Relaxed point defects in MgZn4Te5 (P3m1)

Each is one defect in a periodic cell, named by the atoms that it adds and removes. Nearby atoms may have rearranged, and its site needn't be the most stable one. Unless it was free, the lattice is the bulk crystal's, which may come from another functional.

One Te vacancy (Mg8Te39Zn32, charge +2), relaxed in r2SCAN+rVV10:
79
Lattice="8.6608 0 0 4.3304 7.5005 0 0 0 35.871" pbc="T T T"
Mg 4.304 0.059 0.116
Mg 8.64 0.074 0.106
Mg 6.495 3.793 0.108
Mg 10.79 3.799 0.106
Te 2.182 3.708 2.832
Te 6.522 3.709 2.833
Te 4.352 7.469 2.833
Te 8.681 7.463 2.84
Zn 4.362 2.443 3.724
Zn 8.692 2.442 3.743
Zn 6.525 6.192 3.724
Zn 10.858 6.191 3.722
Te 4.312 2.545 6.322
Te 8.645 2.544 6.335
Te 6.477 6.293 6.322
Te 10.808 6.294 6.321
Mg 4.315 0.041 7.393
Mg 8.645 0.037 7.396
Mg 6.478 3.792 7.395
Mg 10.814 3.794 7.396
Te 2.178 3.725 10.171
Te 6.508 3.724 10.171
Te 4.342 7.473 10.171
Te 8.673 7.474 10.171
Zn 4.35 2.457 11.025
Zn 8.681 2.456 11.021
Zn 6.515 6.206 11.025
Zn 10.845 6.207 11.025
Te 4.314 2.537 13.678
Te 8.645 2.532 13.675
Te 6.477 6.282 13.679
Te 10.811 6.284 13.679
Zn 4.305 0.051 14.486
Zn 8.636 0.052 14.502
Zn 6.475 3.798 14.499
Zn 10.799 3.799 14.5
Te 2.162 3.728 17.18
Te 6.499 3.726 17.178
Te 4.33 7.483 17.183
Te 8.659 7.48 17.162
Zn 4.336 2.462 17.959
Zn 8.668 2.464 17.987
Zn 6.503 6.214 17.958
Zn 10.827 6.216 17.958
Te 4.319 2.521 20.66
Te 8.653 2.514 20.722
Te 6.487 6.272 20.656
Te 10.795 6.279 20.655
Zn 12.969 7.495 21.446
Zn 4.302 0.041 21.456
Zn 6.459 3.798 21.465
Zn 10.836 3.806 21.452
Te 6.494 3.736 24.202
Te 2.224 3.768 24.194
Te 4.331 7.365 24.188
Te 8.658 7.492 24.181
Zn 8.703 2.418 24.343
Zn 4.353 2.451 25.009
Zn 6.542 6.211 25.017
Zn 10.785 6.235 25.027
Te 4.313 2.437 27.716
Te 6.541 6.319 27.713
Te 10.764 6.302 27.713
Zn 4.321 0.024 28.844
Zn 6.027 4.04 28.843
Zn 2.616 4.041 28.873
Zn 4.316 6.983 28.883
Te 6.504 3.738 31.331
Te 2.189 3.744 31.36
Te 4.34 7.454 31.372
Te 8.669 7.49 31.401
Zn 8.685 2.454 32.207
Zn 4.365 2.463 32.313
Zn 6.539 6.2 32.317
Zn 10.822 6.218 32.32
Te 8.641 2.556 34.782
Te 4.309 2.567 34.874
Te 6.468 6.301 34.876
Te 10.802 6.31 34.878

One Te vacancy (Mg8Te39Zn32, charge -2), relaxed in r2SCAN+rVV10:
79
Lattice="8.6608 0 0 4.3304 7.5005 0 0 0 35.871" pbc="T T T"
Te 4.344 0.028 2.713
Te 8.667 0.016 2.723
Te 6.506 3.774 2.716
Te 10.835 3.768 2.728
Zn 4.352 2.506 3.597
Zn 8.675 2.5 3.593
Zn 6.518 6.257 3.589
Zn 10.84 6.253 3.597
Te 4.337 2.549 6.267
Te 8.663 2.545 6.264
Te 6.501 6.299 6.26
Te 10.827 6.296 6.267
Mg 4.338 0.045 7.358
Mg 8.669 0.04 7.356
Mg 6.506 3.797 7.359
Mg 10.833 3.791 7.357
Te 8.72 7.434 10.15
Te 2.225 3.682 10.15
Te 6.556 3.684 10.152
Te 4.39 7.433 10.151
Zn 4.403 2.409 11.083
Zn 8.733 2.41 11.083
Zn 6.569 6.162 11.084
Zn 10.897 6.16 11.082
Te 4.38 2.473 13.708
Te 8.709 2.474 13.708
Te 6.545 6.227 13.709
Te 10.872 6.225 13.707
Zn 2.206 3.745 14.638
Zn 6.534 3.748 14.64
Zn 4.367 7.493 14.641
Zn 8.701 7.495 14.652
Te 2.255 3.662 17.244
Te 6.586 3.669 17.247
Te 4.411 7.412 17.246
Te 8.751 7.418 17.261
Zn 4.436 2.401 18.2
Zn 8.764 2.389 18.193
Zn 6.589 6.143 18.2
Zn 10.929 6.129 18.211
Te 4.423 2.497 20.791
Te 8.746 2.471 20.77
Te 6.55 6.236 20.788
Te 10.908 6.194 20.802
Zn 4.395 0.002 21.684
Zn 0.038 0.007 21.803
Zn 2.233 3.72 21.821
Zn 6.593 3.762 21.758
Te 6.689 3.688 24.333
Te 8.763 7.434 24.265
Te 8.714 0.183 24.371
Te 2.128 3.54 24.389
Zn 4.455 2.515 24.976
Zn 11.035 6.084 25.014
Zn 6.456 6.205 24.955
Zn 7.526 2.001 27.459
Te 4.646 2.612 27.683
Te 10.69 6.013 27.709
Te 6.485 6.542 27.657
Zn 9.104 3.945 27.946
Zn 8.496 0.074 28.363
Zn 4.443 0.118 28.459
Zn 6.615 4.147 28.576
Te 10.772 3.745 30.996
Te 8.614 0.043 31.134
Te 4.345 0.057 31.187
Te 6.509 3.83 31.229
Zn 4.26 2.573 31.921
Zn 10.825 6.171 31.943
Zn 8.715 2.53 32.009
Zn 6.474 6.343 31.972
Te 4.301 2.625 34.674
Te 8.613 2.587 34.725
Te 10.776 6.322 34.689
Te 6.463 6.386 34.703
Mg 4.315 0.124 35.724
Mg 8.6 0.076 35.742
Mg 10.792 3.83 35.749
Mg 6.459 3.874 35.729

One Te vacancy (Mg8Te39Zn32, charge -1, atomic moments summing to 0.6 μB), relaxed in r2SCAN+rVV10:
79
Lattice="8.6608 0 0 4.3304 7.5005 0 0 0 35.871" pbc="T T T"
Te 0.005 0.007 2.72
Te 4.347 0.022 2.695
Te 2.175 3.759 2.725
Te 6.507 3.769 2.702
Zn 4.355 2.497 3.601
Zn 8.674 2.493 3.598
Zn 6.523 6.249 3.592
Zn 10.838 6.245 3.605
Te 6.499 6.299 6.249
Te 4.336 2.548 6.255
Te 8.66 2.545 6.254
Te 10.825 6.294 6.259
Mg 4.336 0.044 7.354
Mg 8.667 0.04 7.351
Mg 6.503 3.797 7.354
Mg 10.832 3.788 7.352
Te 4.386 7.442 10.15
Te 2.222 3.689 10.15
Te 6.551 3.694 10.151
Te 8.717 7.443 10.15
Zn 4.398 2.419 11.072
Zn 8.727 2.42 11.069
Zn 6.563 6.172 11.071
Zn 10.892 6.169 11.068
Te 4.375 2.488 13.711
Te 8.703 2.493 13.706
Te 6.539 6.244 13.709
Te 10.869 6.24 13.706
Zn 0.032 0.012 14.616
Zn 4.367 0.009 14.628
Zn 2.201 3.76 14.62
Zn 6.529 3.765 14.621
Te 2.245 3.682 17.25
Te 4.4 7.438 17.245
Te 6.572 3.697 17.252
Te 8.74 7.431 17.262
Zn 4.425 2.416 18.166
Zn 8.747 2.416 18.16
Zn 6.57 6.175 18.177
Zn 10.923 6.155 18.179
Te 4.408 2.507 20.786
Te 8.727 2.505 20.77
Te 10.898 6.209 20.801
Te 6.518 6.27 20.8
Zn 4.383 0.01 21.641
Zn 6.571 3.786 21.713
Zn 8.662 0.052 21.787
Zn 2.228 3.732 21.783
Te 8.801 7.418 24.244
Te 6.682 3.716 24.324
Te 8.747 0.182 24.408
Te 2.159 3.523 24.376
Zn 4.486 2.46 24.99
Zn 11.077 6.051 24.99
Zn 6.53 6.227 24.992
Zn 7.532 1.994 27.384
Te 4.694 2.55 27.672
Te 10.733 5.99 27.681
Te 6.521 6.53 27.662
Zn 9.167 3.901 28.062
Zn 8.512 0.019 28.45
Zn 4.477 0.076 28.541
Zn 6.591 4.126 28.626
Te 10.745 3.721 30.967
Te 8.594 0.049 31.144
Te 4.339 0.04 31.204
Te 6.487 3.825 31.24
Zn 4.235 2.557 31.952
Zn 10.816 6.135 31.975
Zn 6.467 6.335 32.015
Zn 8.705 2.539 32.063
Te 4.297 2.623 34.654
Te 8.611 2.573 34.726
Te 10.778 6.299 34.673
Te 6.462 6.388 34.696
Mg 4.325 0.121 35.736
Mg 6.456 3.872 35.745
Mg 8.594 0.06 35.772
Mg 10.792 3.814 35.78

One Mg vacancy (Mg7Te40Zn32, charge -2), loosely relaxed in r2SCAN+rVV10:
79
Lattice="8.6608 0 0 4.3304 7.5005 0 0 0 35.871" pbc="T T T"
Te 4.35 7.469 2.572
Te 2.161 3.743 2.669
Te 6.535 3.742 2.688
Te 8.676 7.448 2.694
Zn 4.346 2.465 3.388
Zn 8.691 2.385 3.478
Zn 6.446 6.249 3.487
Zn 10.919 6.245 3.486
Te 4.318 2.532 6.173
Te 8.65 2.527 6.229
Te 6.486 6.28 6.23
Te 10.814 6.278 6.231
Mg 4.323 0.041 7.235
Mg 8.653 0.023 7.243
Mg 6.477 3.767 7.234
Mg 10.827 3.767 7.236
Te 2.175 3.732 10.115
Te 6.502 3.731 10.114
Te 4.341 7.481 10.119
Te 8.67 7.488 10.115
Zn 4.346 2.467 10.99
Zn 8.677 2.463 10.979
Zn 6.515 6.213 10.979
Zn 10.842 6.215 10.979
Te 4.317 2.528 13.675
Te 8.648 2.529 13.668
Te 6.483 6.278 13.669
Te 10.813 6.278 13.668
Zn 4.308 0.045 14.548
Zn 8.638 0.047 14.545
Zn 6.474 3.797 14.548
Zn 10.802 3.798 14.548
Te 2.169 3.73 17.211
Te 6.5 3.73 17.211
Te 4.335 7.48 17.209
Te 8.665 7.48 17.211
Zn 4.343 2.459 18.106
Zn 8.674 2.458 18.108
Zn 6.508 6.21 18.108
Zn 10.839 6.21 18.108
Te 4.314 2.523 20.746
Te 8.645 2.52 20.748
Te 6.48 6.272 20.749
Te 10.81 6.272 20.748
Zn 4.303 0.044 21.667
Zn 8.633 0.041 21.669
Zn 6.468 3.792 21.667
Zn 10.798 3.792 21.665
Te 2.177 3.72 24.285
Te 6.505 3.719 24.286
Te 4.343 7.47 24.288
Te 8.673 7.476 24.286
Zn 8.684 2.449 25.221
Zn 4.351 2.451 25.232
Zn 6.524 6.196 25.219
Zn 10.846 6.197 25.22
Te 4.312 2.533 27.832
Te 8.644 2.524 27.819
Te 6.484 6.274 27.817
Te 10.806 6.274 27.819
Zn 8.631 0.045 28.767
Zn 4.301 0.051 28.773
Zn 6.471 3.8 28.778
Zn 10.788 3.802 28.788
Te 4.358 7.448 31.331
Te 2.156 3.733 31.374
Te 6.527 3.715 31.362
Te 8.681 7.476 31.357
Zn 4.348 2.463 32.275
Zn 8.685 2.412 32.367
Zn 6.552 6.184 32.351
Zn 10.852 6.216 32.362
Te 8.62 2.187 34.916
Te 4.299 2.603 34.858
Te 6.35 6.391 34.883
Te 11.021 6.447 34.901
Mg 10.627 3.869 35.633
Mg 6.63 3.837 35.668
Mg 8.669 7.471 35.68

One Mg vacancy (Mg7Te40Zn32, charge -1, atomic moments summing to 0.6 μB), loosely relaxed in r2SCAN+rVV10:
79
Lattice="8.6608 0 0 4.3304 7.5005 0 0 0 35.871" pbc="T T T"
Te 4.355 7.446 2.546
Te 2.156 3.719 2.703
Te 6.545 3.733 2.739
Te 8.684 7.461 2.765
Zn 8.699 2.335 3.546
Zn 4.349 2.472 3.506
Zn 10.95 6.226 3.539
Zn 6.436 6.245 3.559
Te 4.32 2.542 6.21
Te 8.65 2.508 6.238
Te 6.488 6.279 6.248
Te 10.819 6.275 6.232
Mg 4.33 0.037 7.271
Mg 8.652 0.012 7.3
Mg 6.493 3.768 7.279
Mg 10.814 3.769 7.279
Te 2.174 3.736 10.12
Te 6.505 3.733 10.119
Te 4.342 7.481 10.133
Te 8.672 7.488 10.115
Zn 4.347 2.467 11.002
Zn 8.679 2.467 11.002
Zn 6.52 6.214 10.998
Zn 10.841 6.217 11.002
Te 4.321 2.53 13.671
Te 8.652 2.531 13.672
Te 6.487 6.28 13.67
Te 10.816 6.28 13.672
Zn 4.312 0.048 14.545
Zn 8.642 0.048 14.543
Zn 6.477 3.799 14.545
Zn 10.807 3.798 14.545
Te 2.169 3.733 17.204
Te 6.5 3.734 17.204
Te 4.335 7.482 17.203
Te 8.665 7.484 17.204
Zn 4.343 2.464 18.09
Zn 8.673 2.462 18.091
Zn 6.508 6.214 18.091
Zn 10.838 6.213 18.091
Te 4.317 2.518 20.739
Te 8.648 2.515 20.741
Te 6.483 6.267 20.74
Te 10.813 6.267 20.74
Zn 4.307 0.037 21.637
Zn 8.637 0.033 21.638
Zn 6.471 3.784 21.635
Zn 10.802 3.785 21.636
Te 2.168 3.726 24.276
Te 6.498 3.727 24.275
Te 4.334 7.475 24.276
Te 8.665 7.482 24.276
Zn 4.342 2.46 25.189
Zn 8.672 2.457 25.179
Zn 6.512 6.207 25.182
Zn 10.836 6.207 25.181
Te 4.323 2.533 27.818
Te 8.649 2.511 27.803
Te 6.494 6.27 27.808
Te 10.805 6.264 27.806
Zn 8.637 0.025 28.704
Zn 4.309 0.052 28.729
Zn 6.489 3.793 28.735
Zn 10.794 3.787 28.73
Te 2.16 3.704 31.347
Te 4.335 7.46 31.305
Te 8.687 7.482 31.344
Te 6.54 3.728 31.352
Zn 4.365 2.47 32.221
Zn 6.514 6.218 32.241
Zn 8.688 2.425 32.342
Zn 10.852 6.181 32.28
Te 4.321 2.721 34.815
Te 6.457 6.423 34.834
Te 8.585 2.117 34.901
Te 10.854 6.35 34.86
Mg 10.589 3.778 35.747
Mg 6.631 3.833 35.802
Mg 4.346 0.204 35.86

One Zn vacancy (Mg8Te40Zn31, charge -2), relaxed in r2SCAN+rVV10:
79
Lattice="8.6608 0 0 4.3304 7.5005 0 0 0 35.871" pbc="T T T"
Te 2.178 3.724 2.784
Te 6.51 3.724 2.784
Te 4.344 7.474 2.783
Te 8.675 7.474 2.784
Zn 4.352 2.455 3.675
Zn 8.683 2.454 3.676
Zn 6.517 6.205 3.676
Zn 10.848 6.205 3.677
Te 4.314 2.542 6.306
Te 8.644 2.541 6.306
Te 6.48 6.292 6.306
Te 10.81 6.293 6.307
Mg 4.317 0.041 7.416
Mg 8.648 0.039 7.417
Mg 6.482 3.79 7.416
Mg 10.812 3.79 7.414
Te 2.186 3.72 10.172
Te 6.517 3.718 10.174
Te 4.351 7.47 10.174
Te 8.682 7.472 10.174
Zn 4.362 2.448 11.122
Zn 8.695 2.447 11.122
Zn 6.531 6.195 11.119
Zn 10.859 6.196 11.122
Te 4.312 2.54 13.719
Te 8.646 2.533 13.717
Te 6.482 6.284 13.714
Te 10.811 6.283 13.717
Zn 4.304 0.06 14.654
Zn 8.633 0.056 14.671
Zn 6.469 3.807 14.663
Zn 10.792 3.809 14.677
Te 6.518 3.707 17.247
Te 4.357 7.447 17.24
Te 8.678 7.479 17.237
Te 2.164 3.726 17.264
Zn 8.684 2.424 18.244
Zn 4.352 2.453 18.188
Zn 6.562 6.174 18.225
Zn 10.838 6.206 18.237
Te 8.623 2.256 20.804
Te 4.302 2.549 20.775
Te 6.438 6.32 20.78
Te 10.969 6.395 20.793
Zn 6.613 3.812 21.416
Zn 10.614 3.874 21.395
Zn 8.68 7.448 21.435
Te 4.345 7.461 24.133
Te 2.158 3.738 24.188
Te 6.527 3.732 24.194
Te 8.674 7.451 24.202
Zn 4.343 2.462 24.937
Zn 8.684 2.39 24.999
Zn 6.457 6.235 25.006
Zn 10.901 6.236 25.011
Te 4.317 2.514 27.706
Te 8.647 2.515 27.742
Te 6.485 6.262 27.744
Te 10.806 6.264 27.748
Zn 8.639 0.027 28.546
Zn 4.307 0.036 28.557
Zn 6.471 3.774 28.554
Zn 10.809 3.773 28.552
Te 2.175 3.727 31.269
Te 6.502 3.726 31.272
Te 4.342 7.478 31.269
Te 8.672 7.484 31.273
Zn 4.343 2.464 32.113
Zn 8.676 2.461 32.1
Zn 6.513 6.212 32.102
Zn 10.844 6.213 32.1
Te 4.318 2.54 34.799
Te 8.647 2.538 34.79
Te 6.482 6.289 34.792
Te 10.813 6.288 34.79
Mg 4.32 0.034 35.848
Mg 8.65 0.035 35.848
Mg 6.488 3.786 35.85
Mg 10.813 3.786 35.85

One Zn vacancy (Mg8Te40Zn31, charge -1, atomic moments summing to 0.6 μB), relaxed in r2SCAN+rVV10:
79
Lattice="8.6608 0 0 4.3304 7.5005 0 0 0 35.871" pbc="T T T"
Te 2.178 3.725 2.781
Te 6.509 3.725 2.781
Te 4.344 7.475 2.78
Te 8.674 7.475 2.781
Zn 4.352 2.455 3.67
Zn 8.682 2.455 3.671
Zn 6.516 6.206 3.67
Zn 10.847 6.206 3.671
Te 4.313 2.539 6.308
Te 8.644 2.537 6.308
Te 6.479 6.288 6.308
Te 10.809 6.289 6.308
Mg 4.316 0.036 7.404
Mg 8.647 0.034 7.407
Mg 6.482 3.785 7.405
Mg 10.811 3.786 7.404
Te 2.185 3.72 10.185
Te 6.519 3.718 10.186
Te 4.353 7.467 10.189
Te 8.683 7.471 10.185
Zn 4.362 2.45 11.103
Zn 8.694 2.446 11.108
Zn 6.531 6.197 11.105
Zn 10.858 6.198 11.108
Te 4.313 2.541 13.725
Te 8.647 2.528 13.729
Te 6.488 6.284 13.725
Te 10.815 6.284 13.729
Zn 8.643 0.047 14.644
Zn 4.309 0.062 14.626
Zn 6.472 3.804 14.628
Zn 10.795 3.806 14.642
Te 6.519 3.703 17.24
Te 4.356 7.46 17.248
Te 8.687 7.474 17.239
Te 2.169 3.714 17.254
Zn 4.354 2.453 18.146
Zn 6.54 6.18 18.141
Zn 8.685 2.446 18.219
Zn 10.85 6.186 18.184
Te 6.564 6.249 20.745
Te 8.613 2.27 20.788
Te 4.287 2.598 20.753
Te 10.873 6.374 20.767
Zn 10.575 3.87 21.484
Zn 4.329 0.107 21.606
Zn 6.558 3.749 21.56
Te 4.355 7.444 24.06
Te 6.53 3.722 24.232
Te 10.809 3.735 24.191
Te 8.678 7.469 24.254
Zn 8.699 2.342 25.032
Zn 4.334 2.479 25.003
Zn 6.442 6.234 25.049
Zn 10.943 6.228 25.045
Te 4.317 2.523 27.705
Te 8.652 2.502 27.72
Te 6.489 6.263 27.732
Te 10.817 6.267 27.727
Zn 4.312 0.041 28.566
Zn 8.644 0.025 28.579
Zn 6.48 3.774 28.565
Zn 10.801 3.78 28.566
Te 2.174 3.73 31.249
Te 6.504 3.727 31.248
Te 8.673 7.485 31.249
Te 4.342 7.478 31.258
Zn 4.345 2.465 32.11
Zn 8.677 2.462 32.107
Zn 6.517 6.211 32.105
Zn 10.842 6.213 32.106
Te 4.317 2.542 34.777
Te 8.647 2.539 34.775
Te 6.484 6.29 34.774
Te 10.811 6.29 34.775
Mg 4.319 0.039 35.848
Mg 8.65 0.036 35.846
Mg 6.486 3.788 35.849
Mg 10.814 3.788 35.849

One interstitial Te atom (Mg8Te41Zn32, charge -2), loosely relaxed in r2SCAN+rVV10:
81
Lattice="8.6608 0 0 4.3304 7.5005 0 0 0 35.871" pbc="T T T"
Mg 8.482 7.304 0.039
Mg 2.163 3.693 0.117
Mg 6.304 3.258 0.384
Te 5.778 0.761 2.176
Te 2.743 0.775 2.307
Te 8.586 0.416 2.694
Te 10.834 4.403 2.805
Te 6.371 4.32 2.98
Zn 8.626 2.983 3.307
Zn 4.224 2.736 3.541
Zn 7.465 6.426 4.167
Zn 9.811 6.445 4.151
Te 4.282 2.398 6.23
Te 8.753 2.907 6.195
Te 6.227 6.286 6.537
Te 11.109 6.484 6.506
Mg 8.634 7.287 7.004
Mg 6.423 3.71 7.279
Mg 2.328 3.923 7.326
Mg 8.76 0.531 7.452
Te 8.699 7.487 10.041
Te 6.516 3.743 10.15
Te 0.056 0.078 10.248
Te 2.217 3.765 10.181
Zn 4.372 2.431 10.976
Zn 6.573 6.255 10.953
Zn 10.857 6.274 10.956
Zn 8.698 2.55 11.059
Te 4.332 2.517 13.676
Te 8.666 2.565 13.73
Te 6.497 6.283 13.67
Te 10.824 6.293 13.675
Zn 4.318 0.04 14.546
Zn 8.653 0.057 14.519
Zn 6.471 3.81 14.541
Zn 10.842 3.816 14.539
Te 2.181 3.716 17.212
Te 6.5 3.711 17.215
Te 4.341 7.463 17.201
Te 8.667 7.46 17.216
Zn 4.347 2.439 18.088
Zn 8.681 2.442 18.073
Zn 6.509 6.19 18.083
Zn 10.846 6.195 18.081
Te 4.299 2.474 20.738
Te 8.632 2.48 20.727
Te 6.466 6.226 20.733
Te 10.797 6.229 20.731
Zn 6.454 3.743 21.621
Zn 10.786 3.748 21.624
Zn 8.62 7.492 21.624
Zn 12.951 7.498 21.615
Te 6.466 3.662 24.249
Te 4.3 7.411 24.243
Te 2.138 3.671 24.253
Te 8.63 7.415 24.251
Zn 8.643 2.389 25.145
Zn 4.308 2.393 25.161
Zn 6.472 6.143 25.153
Zn 10.804 6.15 25.167
Te 4.257 2.425 27.767
Te 8.593 2.43 27.751
Te 6.419 6.18 27.759
Te 10.766 6.201 27.777
Zn 6.417 3.696 28.67
Zn 10.737 3.71 28.67
Zn 8.564 7.441 28.704
Zn 12.924 7.463 28.718
Te 2.112 3.615 31.257
Te 6.456 3.615 31.257
Te 8.588 7.344 31.293
Te 4.298 7.398 31.316
Zn 4.3 2.358 32.148
Zn 10.8 6.084 32.182
Zn 8.618 2.385 32.259
Zn 6.439 6.062 32.289
Te 4.183 2.323 34.702
Te 10.756 6.183 34.728
Te 8.603 2.489 34.845
Te 6.357 5.858 34.851
Mg 4.322 7.438 35.85

One interstitial Te atom (Mg8Te41Zn32, charge -1, atomic moments summing to 0.5 μB), loosely relaxed in r2SCAN+rVV10:
81
Lattice="8.6608 0 0 4.3304 7.5005 0 0 0 35.871" pbc="T T T"
Mg 6.426 3.846 0.024
Mg 10.834 3.797 0.044
Mg 8.644 7.477 0.062
Te 5.793 0.472 2.442
Te 2.763 0.553 2.394
Te 8.604 0.185 2.717
Te 6.409 4.034 2.806
Te 10.867 4.098 2.806
Zn 8.646 2.737 3.364
Zn 4.261 2.502 3.605
Zn 7.337 6.116 4.025
Zn 9.809 6.049 4.096
Te 8.642 2.724 6.173
Te 4.298 2.474 6.28
Te 6.384 6.339 6.457
Te 10.852 6.331 6.48
Mg 8.622 0.291 7.327
Mg 6.44 3.784 7.345
Mg 4.289 0.001 7.427
Mg 10.834 3.776 7.372
Te 4.33 0.022 10.229
Te 8.669 0.045 10.161
Te 6.49 3.758 10.177
Te 10.825 3.762 10.193
Zn 6.495 6.247 11.033
Zn 10.854 6.259 11.028
Zn 4.337 2.507 11.069
Zn 8.662 2.502 11.071
Te 4.307 2.547 13.726
Te 8.637 2.546 13.725
Te 6.466 6.29 13.706
Te 10.808 6.295 13.705
Zn 4.297 0.054 14.566
Zn 8.629 0.057 14.578
Zn 6.463 3.813 14.582
Zn 10.795 3.817 14.578
Te 2.162 3.724 17.23
Te 6.493 3.723 17.232
Te 4.327 7.472 17.23
Te 8.657 7.469 17.221
Zn 4.335 2.448 18.093
Zn 8.667 2.452 18.096
Zn 6.501 6.203 18.098
Zn 10.83 6.204 18.097
Te 4.296 2.49 20.737
Te 8.627 2.491 20.739
Te 6.463 6.243 20.739
Te 10.792 6.243 20.74
Zn 4.287 0.009 21.618
Zn 8.617 0.009 21.617
Zn 6.45 3.759 21.614
Zn 10.782 3.759 21.615
Te 2.142 3.677 24.245
Te 6.471 3.677 24.244
Te 4.308 7.425 24.247
Te 8.638 7.423 24.248
Zn 4.315 2.403 25.127
Zn 8.644 2.405 25.125
Zn 6.48 6.155 25.136
Zn 10.813 6.155 25.137
Te 4.286 2.461 27.747
Te 8.614 2.468 27.745
Te 6.45 6.217 27.757
Te 10.785 6.213 27.757
Zn 6.437 3.731 28.642
Zn 10.772 3.725 28.642
Zn 8.608 7.484 28.652
Zn 12.936 7.494 28.653
Te 2.157 3.657 31.252
Te 6.481 3.662 31.254
Te 4.32 7.444 31.265
Te 8.652 7.423 31.259
Zn 6.49 6.141 32.13
Zn 10.833 6.137 32.125
Zn 4.331 2.403 32.177
Zn 8.658 2.424 32.19
Te 6.45 6.313 34.704
Te 10.791 6.257 34.7
Te 4.305 2.498 34.775
Te 8.622 2.599 34.799
Mg 8.599 0.068 35.834

One interstitial Zn atom (Mg8Te40Zn33, charge +2), relaxed in r2SCAN+rVV10:
81
Lattice="8.6608 0 0 4.3304 7.5005 0 0 0 35.871" pbc="T T T"
Mg 4.293 0.104 0.083
Mg 2.238 3.755 0.124
Mg 6.397 3.772 0.094
Mg 8.585 0.125 0.465
Te 6.558 3.682 2.817
Te 8.728 7.43 2.803
Te 2.23 3.691 2.851
Te 4.4 7.442 3.078
Zn 4.408 2.402 3.771
Zn 8.733 2.483 3.837
Zn 6.632 6.13 3.808
Zn 10.852 6.143 3.83
Te 4.344 2.508 6.344
Te 8.675 2.565 6.402
Te 6.516 6.263 6.376
Te 10.823 6.275 6.395
Mg 4.333 0.023 7.5
Mg 8.678 0.037 7.456
Mg 2.207 3.773 7.492
Mg 6.485 3.768 7.495
Te 2.206 3.701 10.226
Te 6.529 3.701 10.228
Te 4.368 7.451 10.202
Te 8.696 7.457 10.233
Zn 4.375 2.436 11.118
Zn 8.706 2.426 11.097
Zn 6.537 6.185 11.106
Zn 10.876 6.187 11.101
Te 4.338 2.523 13.732
Te 8.671 2.523 13.715
Te 6.502 6.275 13.722
Te 10.837 6.275 13.718
Zn 4.331 0.036 14.568
Zn 8.661 0.043 14.568
Zn 6.499 3.791 14.568
Zn 10.824 3.792 14.568
Te 2.188 3.73 17.209
Te 6.523 3.732 17.21
Te 4.354 7.482 17.208
Te 8.685 7.477 17.209
Zn 4.364 2.462 18.025
Zn 8.693 2.462 18.038
Zn 6.523 6.214 18.035
Zn 10.86 6.213 18.036
Te 4.342 2.534 20.689
Te 8.672 2.537 20.703
Te 6.501 6.288 20.7
Te 10.84 6.289 20.701
Zn 4.334 0.051 21.494
Zn 8.664 0.054 21.516
Zn 6.497 3.802 21.496
Zn 10.836 3.801 21.494
Te 0.015 0.015 24.221
Te 4.344 0.011 24.18
Te 2.197 3.759 24.178
Te 6.505 3.756 24.181
Zn 4.354 2.491 24.983
Zn 8.69 2.525 24.961
Zn 6.53 6.238 24.978
Zn 10.83 6.238 24.971
Te 4.33 2.534 27.692
Te 8.66 2.663 27.685
Te 6.488 6.299 27.7
Te 10.772 6.271 27.694
Zn 8.616 0.122 28.02
Zn 4.301 0.075 28.541
Zn 2.208 3.803 28.537
Zn 6.441 3.82 28.535
Te 4.339 7.486 31.094
Te 4.333 0.017 31.24
Te 2.204 3.736 31.224
Te 6.472 3.734 31.232
Zn 8.676 2.545 31.971
Zn 10.777 6.198 32.03
Zn 4.341 2.472 32.133
Zn 6.569 6.193 32.07
Zn 8.605 0.105 33.652
Te 4.312 2.533 34.754
Te 8.652 2.58 34.773
Te 6.397 6.335 34.811
Te 10.824 6.298 34.793

Mg in place of one Te atom (Mg9Te39Zn32, charge +2), loosely relaxed in r2SCAN+rVV10:
80
Lattice="8.6608 0 0 4.3304 7.5005 0 0 0 35.871" pbc="T T T"
Mg 4.327 0.052 0.005
Mg 2.253 3.819 0.095
Mg 6.412 3.839 0.061
Mg 4.334 7.392 0.128
Zn 8.663 2.481 1.831
Te 8.695 7.445 2.788
Te 0.024 0.042 3.028
Te 2.154 3.69 2.991
Te 6.519 3.72 2.951
Zn 4.361 2.325 3.799
Zn 10.787 6.233 3.824
Zn 6.615 6.255 3.809
Mg 8.662 2.514 4.883
Te 4.345 2.519 6.379
Te 6.502 6.235 6.392
Te 10.85 6.221 6.407
Mg 6.71 3.63 7.41
Mg 10.668 3.643 7.433
Mg 4.351 0 7.488
Mg 8.669 0.101 7.459
Te 6.537 3.697 10.15
Te 0.027 0.001 10.174
Te 2.166 3.689 10.16
Te 8.688 7.452 10.206
Zn 4.369 2.432 11.089
Zn 6.531 6.182 11.089
Zn 10.868 6.18 11.087
Zn 8.687 2.459 11.166
Te 4.312 2.543 13.693
Te 8.642 2.538 13.747
Te 6.47 6.281 13.694
Te 10.811 6.283 13.696
Zn 8.629 0.047 14.607
Zn 4.299 0.057 14.582
Zn 6.46 3.808 14.607
Zn 10.803 3.812 14.608
Te 2.164 3.74 17.229
Te 6.49 3.74 17.228
Te 4.328 7.487 17.229
Te 8.658 7.489 17.21
Zn 4.335 2.466 18.1
Zn 8.666 2.47 18.096
Zn 6.503 6.221 18.1
Zn 10.829 6.222 18.101
Te 4.307 2.533 20.745
Te 8.636 2.536 20.744
Te 6.473 6.285 20.746
Te 10.8 6.286 20.746
Zn 4.297 0.053 21.604
Zn 8.628 0.053 21.597
Zn 6.463 3.802 21.6
Zn 10.793 3.802 21.598
Te 4.322 0.001 24.273
Te 6.491 3.747 24.271
Te 10.819 3.747 24.268
Te 12.985 7.496 24.267
Zn 4.332 2.486 25.103
Zn 8.663 2.479 25.099
Zn 6.496 6.231 25.1
Zn 10.825 6.232 25.095
Te 4.31 2.539 27.799
Te 8.642 2.533 27.799
Te 6.476 6.287 27.793
Te 10.802 6.287 27.786
Zn 8.63 0.043 28.599
Zn 4.303 0.052 28.603
Zn 6.468 3.805 28.606
Zn 10.799 3.808 28.604
Te 6.503 3.747 31.333
Te 2.204 3.771 31.336
Te 4.334 7.429 31.332
Te 8.674 7.487 31.316
Zn 8.696 2.45 31.822
Zn 4.353 2.456 32.139
Zn 6.536 6.23 32.159
Zn 10.815 6.241 32.197
Te 4.326 2.541 34.833
Te 6.501 6.302 34.85
Te 10.814 6.282 34.89
Te 8.659 2.502 35.059
